Relaxed surfaces of Tm3CuGeS7 (P63)

Miller indices refer to the conventional cell with roughly a = 9.6 Å, c = 5.9 Å. A slab's termination, or an adsorbate's site, needn't be the most stable one. Unless it was free, the lattice is the bulk crystal's, which may come from another functional.

A (10-10) slab (4 Cu, 4 Ge, 28 S and 12 Tm atoms), relaxed in r2SCAN:
48
Lattice="5.9001 0 0 0 9.6529 0 0 0 31.6262" pbc="T T F"
S 4.572 1.702 7.691
S 4.608 7.655 8.057
Ge 5.435 9.638 8.739
S 1.736 9.597 8.826
Tm 5.704 5.295 8.966
S 3.131 4.933 9.237
Tm 3.043 2.163 9.838
S 0.428 3.046 10.327
Tm 2.966 7.671 10.362
S 4.547 0.141 10.839
S 0.38 6.815 10.87
Cu 3.409 4.804 11.462
Cu 0.602 4.772 11.687
S 3.369 2.826 12.502
S 1.546 9.384 12.452
Tm 0.026 2.003 12.796
S 3.338 6.553 12.841
Tm 5.88 7.229 13.522
S 0.386 4.578 13.862
Ge 2.505 9.644 14.429
S 4.707 9.65 14.437
Tm 2.982 4.452 14.605
S 1.54 1.836 15.193
S 1.544 8.042 15.645
S 4.494 6.437 15.981
S 4.49 2.99 16.433
Tm 0.032 0.375 17.022
S 1.757 4.83 17.189
Ge 5.455 4.835 17.197
S 3.336 0.248 17.764
Tm 2.929 7.251 18.104
Tm 2.976 2.824 18.83
S 0.388 7.926 18.785
S 0.419 2.001 19.124
S 4.496 5.096 19.175
Cu 3.552 0.054 19.939
Cu 0.459 0.023 20.164
S 1.597 4.685 20.788
S 3.33 7.664 20.756
S 3.379 1.78 21.299
Tm 0.016 6.808 21.265
Tm 0.093 2.664 21.788
S 0.181 9.546 22.389
Tm 2.754 9.185 22.66
S 4.687 4.882 22.801
Ge 2.485 4.842 22.887
S 1.658 6.824 23.569
S 1.621 3.125 23.935

A (10-10) slab (4 Cu, 4 Ge, 28 S and 12 Tm atoms), relaxed in r2SCAN:
48
Lattice="5.9001 0 0 0 9.6529 0 0 0 32.0193" pbc="T T F"
Cu 4.536 0.004 8.336
S 1.242 4.833 8.583
S 3.441 1.906 8.655
S 3.438 7.758 8.664
S 0.529 0.005 9.507
Tm 5.721 2.57 9.583
Tm 5.719 7.094 9.592
Tm 2.891 0.014 10.528
Ge 2.322 4.827 10.502
S 4.531 4.829 10.581
S 1.533 3.075 11.63
S 1.527 6.568 11.643
S 4.475 1.73 12.103
S 4.471 7.936 12.09
Ge 5.4 0.002 13.146
Tm 5.883 4.811 13.088
S 1.7 0 13.175
S 3.354 4.818 13.845
Tm 2.916 2.231 14.416
Tm 2.915 7.408 14.39
S 0.363 6.763 14.948
S 0.364 2.88 14.962
S 4.393 9.644 15.121
Cu 0.564 4.825 15.989
Cu 3.514 4.828 16.03
S 1.443 0.009 16.898
S 3.313 2.89 17.071
S 3.314 6.773 17.057
Tm 5.865 2.245 17.629
Tm 5.866 7.422 17.604
S 0.404 4.835 18.174
S 4.65 0 18.844
Tm 2.933 4.842 18.932
Ge 2.449 9.651 18.873
S 1.521 1.717 19.929
S 1.525 7.923 19.916
S 4.477 3.085 20.376
S 4.483 6.578 20.389
S 1.581 4.824 21.439
Ge 5.272 4.826 21.517
Tm 5.841 9.639 21.491
Tm 2.769 2.559 22.427
Tm 2.771 7.083 22.436
S 3.479 9.648 22.512
S 0.488 1.895 23.355
S 4.192 4.82 23.437
S 0.491 7.747 23.364
Cu 1.586 9.649 23.683

A (10-11) slab (6 Cu, 6 Ge, 42 S and 18 Tm atoms), relaxed in r2SCAN with the first 29 atoms held:
72
Lattice="9.6529 0 0 4.8264 10.2321 0 0 0 30.0016" pbc="T T F"
Tm 10.006 2.653 12.222
S 11.445 8.07 12.47
S 7.652 7.774 12.679
S 4.826 10.088 12.711
Cu 9.653 7.127 13.348
S 4.826 3.834 13.514
Tm 2.78 5.832 13.589
Tm 7.225 5.332 13.942
S 8.045 2.413 14.257
Tm 12.08 9.989 14.266
S 4.618 0.286 14.354
S 1.841 2.084 14.489
S 9.862 5.238 14.469
S 5.059 7.04 14.603
Tm 6.872 9.49 14.618
Ge 9.653 1.987 15.73
Cu 9.653 8.828 15.758
Tm 4.474 2.437 15.985
S 11.654 7.982 16.143
S 14.247 10.04 16.096
S 2.986 4.764 16.209
S 6.435 4.435 16.441
S 7.861 7.686 16.352
Ge 4.826 5.965 16.533
Tm 10.006 6.055 17.042
S 6.619 1.24 17.291
S 2.826 0.944 17.499
S 9.653 3.259 17.531
Cu 4.826 0.297 18.168
S 2.241 4.662 7.891
S 7.631 4.217 8.018
Cu 9.791 4.15 8.381
S 4.749 0.572 8.549
Tm 2.865 2.369 9.082
Tm 6.985 1.848 9.214
S 9.49 7.072 9.437
S 12.772 9.245 9.355
S 9.812 2.127 9.478
S 6.715 8.899 9.535
Tm 12.044 6.593 9.727
S 5.059 3.682 9.905
Tm 7.029 6.084 9.892
Ge 4.853 8.908 10.735
Tm 9.253 9.315 10.892
Cu 9.675 5.463 10.972
S 4.673 6.701 11.164
S 11.656 4.555 11.415
S 2.936 1.319 11.541
S 7.903 4.291 11.593
S 6.404 0.997 11.681
Ge 4.808 2.523 11.777
S 4.837 7.396 18.21
Tm 12.468 9.352 18.481
Tm 7.223 8.717 18.928
S 9.921 8.453 18.99
Tm 7.347 3.085 19.116
S 8.05 5.768 19.147
S 11.519 5.302 19.439
S 0.266 0.183 19.49
Tm 1.878 2.435 19.534
S 4.734 3.724 19.504
Tm 4.376 6.156 20.418
Cu 4.781 1.789 20.509
S 6.828 0.975 20.722
Ge 9.64 5.425 20.717
S 3.133 0.489 21.128
S 9.366 3.25 21.077
S 12.63 8.164 21.185
S 6.321 7.651 21.306
Tm 10.127 9.187 21.409
Ge 4.907 9.483 21.681
S 9.666 6.745 22.423

A (11-22) slab (10 Cu, 10 Ge, 70 S and 30 Tm atoms), relaxed in r2SCAN with the first 48 atoms held:
120
Lattice="11.3132 0 0 0 16.7193 0 0 0 28.3514" pbc="T T F"
Tm 2.875 7.162 11.956
Tm 8.231 1.809 12.14
S 8.945 7.084 12.145
S 5.614 7.564 12.069
Tm 2.55 14.91 12.155
S 10.874 0.795 12.311
S 3.11 0.914 12.254
Tm 7.905 9.557 12.339
S 5.527 11.146 12.371
S 11.183 13.933 12.371
S 8.063 15.805 12.684
S 2.228 9.635 12.793
Ge 0.259 2.787 13.007
S 9.7 3.983 13.029
Ge 5.915 5.573 13.007
S 3.846 4.779 13.15
Tm 6.46 13.712 13.222
S 0.877 6.17 13.619
Tm 0.202 11.366 13.59
S 8.525 11.941 13.747
S 6.178 2.19 13.837
Cu 6.446 0 13.876
Cu 0.79 8.36 13.876
S 2.67 12.736 13.869
Tm 10.07 15.521 14.473
S 1.496 15.924 14.586
Tm 9.745 6.551 14.672
Tm 4.113 10.169 14.657
S 4.827 15.444 14.662
S 6.756 9.155 14.828
S 10.305 9.274 14.771
Tm 3.787 1.198 14.856
S 1.409 2.787 14.889
S 7.065 5.573 14.889
S 3.945 7.446 15.201
S 9.423 1.276 15.31
Ge 7.454 11.146 15.524
S 5.582 12.343 15.546
Ge 1.797 13.933 15.524
Tm 2.342 5.353 15.74
S 11.041 13.138 15.667
Tm 7.397 3.007 16.108
S 8.072 14.529 16.136
S 4.407 3.581 16.264
Cu 7.985 0 16.393
S 9.865 4.376 16.386
Cu 2.328 8.36 16.393
S 2.06 10.549 16.354
S 10.678 9.599 7.818
S 5.484 15.577 7.762
Cu 3.9 0.16 8.665
S 8.721 5.96 8.665
Cu 9.375 8.032 8.671
S 5.612 11.829 8.671
S 2.896 2.067 8.766
S 11.058 12.795 8.752
Tm 3.962 13.86 8.859
Tm 9.008 11.143 9.036
S 2.105 15.672 9.495
S 9.795 16.092 9.48
S 7.524 9.041 9.613
S 9.651 2.778 9.732
S 3.999 5.521 9.68
S 3.717 8.966 9.73
Tm 6.398 6.501 9.805
Tm 1.13 9.853 9.781
Tm 7.153 15.66 9.812
Tm 0.545 1.377 9.916
S 6.363 1.368 10.249
S 0.838 7.212 10.154
Ge 4.472 10.95 10.347
Ge 10.195 14.062 10.307
S 2.564 12.173 10.414
S 8.116 13.201 10.542
Tm 10.306 5.176 10.678
Tm 4.206 3.176 10.893
S 1.319 3.65 11.241
S 5.025 14.567 11.176
Cu 4.92 0.099 11.333
Cu 10.61 8.251 11.334
S 10.312 10.472 11.329
S 6.813 4.362 11.367
S 0.586 7.057 16.887
S 5.987 0.812 16.999
Tm 5.94 7.072 16.983
Tm 11.154 1.969 17.21
S 8.691 7.59 17.167
S 8.727 11.237 17.312
S 3.068 13.786 17.325
Tm 5.715 14.8 17.335
S 2.501 0.875 17.451
Tm 10.946 9.472 17.503
S 11.163 15.834 18.031
Ge 3.465 2.803 18.164
S 6.987 4.86 18.246
Ge 9.073 5.585 18.151
S 5.421 9.459 18.177
Tm 9.519 13.76 18.232
S 1.484 3.886 18.262
S 3.823 6.209 18.409
S 8.94 2.14 18.81
Tm 2.958 11.351 18.779
S 0.226 11.956 18.775
Cu 9.318 16.713 18.831
Cu 3.645 8.373 18.856
S 5.464 12.59 19.138
Tm 1.379 6.456 19.222
Tm 2.173 15.343 19.173
Tm 6.6 1.058 19.437
Tm 7.359 10.681 19.428
S 7.687 15.352 19.409
S 1.737 9.076 19.709
S 4.555 15.956 19.811
S 4.609 2.758 19.99
S 10.258 5.66 19.961
S 9.532 9.239 19.961
Ge 10.48 11.164 20.656
S 8.741 12.618 20.675
S 2.554 13.281 20.747
Ge 4.827 13.924 21.04

A (10-12) slab (8 Cu, 8 Ge, 56 S and 24 Tm atoms), relaxed in r2SCAN with the first 41 atoms held:
96
Lattice="9.6529 0 0 0 17.7298 0 0 0 26.1386" pbc="T T F"
Tm 2.046 11.961 11.113
S 4.618 13.022 11.138
S 4.826 16.665 11.295
S 1.792 3.295 11.442
S 7.812 6.98 11.359
S 1.608 6.601 11.493
S 7.652 2.954 11.562
S 8.045 15.095 11.624
S 1.841 14.716 11.757
Tm 2.78 0.837 11.91
Cu 0 2.15 12.03
Ge 0 8.048 11.997
Cu 4.826 11.015 12.03
Tm 7.225 0.261 12.113
S 4.826 5.173 12.222
S 6.827 10.095 12.171
S 3.034 9.754 12.291
Tm 5.179 7.996 12.512
S 0.209 0.027 12.595
S 9.421 12.089 12.684
Ge 0 14.285 12.925
S 5.059 1.724 13.214
Tm 4.474 14.649 13.293
Tm 2.428 4.654 13.691
Tm 6.872 4.078 13.895
S 9.444 5.139 13.92
S 0 8.782 14.077
S 2.986 16.827 14.141
S 6.619 13.142 14.224
S 2.826 12.801 14.344
S 6.435 16.448 14.275
S 3.218 7.212 14.406
S 6.667 6.833 14.539
Tm 7.607 10.684 14.692
Ge 4.826 0.165 14.779
Cu 0 3.132 14.812
Cu 4.826 11.996 14.812
Tm 2.399 10.108 14.895
S 2.001 2.212 14.953
S 0 15.019 15.004
S 7.861 1.871 15.073
S 5.209 0.215 7.658
S 9.46 3.099 8.191
S 9.589 7.133 8.364
S 3.058 14.978 8.433
Tm 4.604 12.832 8.532
S 6.697 11.074 8.559
S 6.513 14.616 8.599
S 2.834 10.816 8.713
Tm 6.918 2.048 8.811
S 6.663 4.815 8.796
S 3.068 5.273 8.767
Tm 2.325 2.707 8.866
Ge 4.914 16.178 8.972
Cu 4.839 9.969 9.085
Cu 0.009 1.143 9.21
S 0.121 13.051 9.334
Tm 2.233 8.188 9.432
Tm 7.593 8.687 9.386
S 1.965 0.186 9.475
S 7.989 17.544 9.594
S 4.983 7.9 9.803
Tm 0.386 15.63 9.766
Ge 4.827 4.641 10.022
Tm 9.249 5.067 10.043
S 4.632 2.389 10.071
S 0.205 9.708 10.514
Tm 7.563 12.586 10.656
S 5.086 9.804 15.089
Tm 0.421 0.107 15.266
S 4.623 4.3 15.55
Ge 4.824 6.527 15.818
S 0.207 11.566 15.994
Tm 9.178 6.553 16.118
Tm 7.104 14.425 16.427
Tm 2.147 13.787 16.698
S 4.562 14.879 16.761
S 4.891 1.067 16.913
S 1.72 5.261 16.957
Tm 2.776 2.944 17.186
S 1.573 8.446 17.155
S 7.632 4.698 17.321
S 7.779 8.73 17.305
Ge 9.64 9.831 17.281
Cu 4.833 12.822 17.45
S 1.888 16.618 17.407
Tm 7.548 2.103 17.514
S 6.867 11.969 17.51
Cu 0.047 4.007 17.585
Tm 5.248 9.941 17.608
S 7.798 16.97 17.575
S 4.83 7.298 17.842
S 3.114 11.472 17.75
S 0.462 1.896 18.101
Ge 9.651 16.033 18.155
S 9.454 13.952 18.448
